Relaxed crystal structures

ZnCo3O4 (P63mc), relaxed in r2SCAN+U:
{"group": "P6_3mc", "cell": {"a": 6.495, "c": 5.225}, "sites": [["Zn", "2b", "2/3", "1/3", 0], ["Co", "6c", 0.1668, 0.8332, -0.0003], ["O", "2b", "2/3", "1/3", 0.3783], ["O", "6c", 0.1675, 0.8325, 0.3809]]}

LuCoO3 (P-3m1), relaxed in r2SCAN+U:
{"group": "P-3m1", "cell": {"a": 3.501, "c": 11.131}, "sites": [["Lu", "1a", 0, 0, 0], ["Lu", "1b", 0, 0, 0.5], ["Co", "2d", "1/3", "2/3", 0.2494], ["O", "2c", 0, 0, 0.2549], ["O", "2d", "1/3", "2/3", 0.0849], ["O", "2d", "1/3", "2/3", 0.4158]]}

LuCoGaO4 (R3m), relaxed in r2SCAN+U:
{"group": "R3m", "cell": {"a": 3.397, "c": 25.197}, "sites": [["Lu", "3a", 0, 0, 0], ["Co", "3a", 0, 0, 0.2133], ["Ga", "3a", 0, 0, 0.7849], ["O", "3a", 0, 0, 0.2925], ["O", "3a", 0, 0, 0.1204], ["O", "3a", 0, 0, 0.8615], ["O", "3a", 0, 0, 0.7095]]}

ZnCo4O5 (I-4m2), relaxed in r2SCAN+U:
{"group": "I-4m2", "cell": {"a": 3.218, "c": 22.902}, "sites": [["Zn", "2a", 0, 0, 0], ["Co", "4e", 0, 0, 0.2], ["Co", "4e", 0, 0, 0.4], ["O", "2c", 0, 0.5, 0.25], ["O", "4f", 0, 0.5, 0.0496], ["O", "4f", 0, 0.5, 0.65]]}

BeCo4O5 (I-4m2), relaxed in r2SCAN+U:
{"group": "I-4m2", "cell": {"a": 3.043, "c": 23.094}, "sites": [["Be", "2a", 0, 0, 0], ["Co", "4e", 0, 0, 0.1965], ["Co", "4e", 0, 0, 0.4108], ["O", "2c", 0, 0.5, 0.25], ["O", "4f", 0, 0.5, 0.0352], ["O", "4f", 0, 0.5, 0.6429]]}

ZnCo4O5 (I-4m2), relaxed in HSE06:
{"group": "I-4m2", "cell": {"a": 3.22, "c": 22.893}, "sites": [["Zn", "2a", 0, 0, 0], ["Co", "4e", 0, 0, 0.2001], ["Co", "4e", 0, 0, 0.3996], ["O", "2c", 0, 0.5, 0.25], ["O", "4f", 0, 0.5, 0.0501], ["O", "4f", 0, 0.5, 0.6502]]}

Li2CoCrO4 (R-3m), relaxed in PBE+U:
{"group": "R-3m", "cell": {"a": 2.885, "c": 28.675}, "sites": [["Co", "3a", 0, 0, 0], ["Cr", "3b", 0, 0, 0.5], ["Li", "6c", 0, 0, 0.2519], ["O", "6c", 0, 0, 0.1277], ["O", "6c", 0, 0, 0.3687]]}

ZnCo4O5 (P-4m2), relaxed in r2SCAN+U:
{"group": "P-4m2", "cell": {"a": 3.218, "c": 22.898}, "sites": [["Zn", "2g", 0, 0.5, 0.0498], ["Co", "2g", 0, 0.5, 0.8502], ["Co", "2g", 0, 0.5, 0.2499], ["Co", "2g", 0, 0.5, 0.65], ["Co", "2g", 0, 0.5, 0.45], ["O", "1a", 0, 0, 0], ["O", "2f", 0.5, 0.5, 0.0993], ["O", "2e", 0, 0, 0.1998], ["O", "2f", 0.5, 0.5, 0.2999], ["O", "2e", 0, 0, 0.4], ["O", "1c", 0.5, 0.5, 0.5]]}
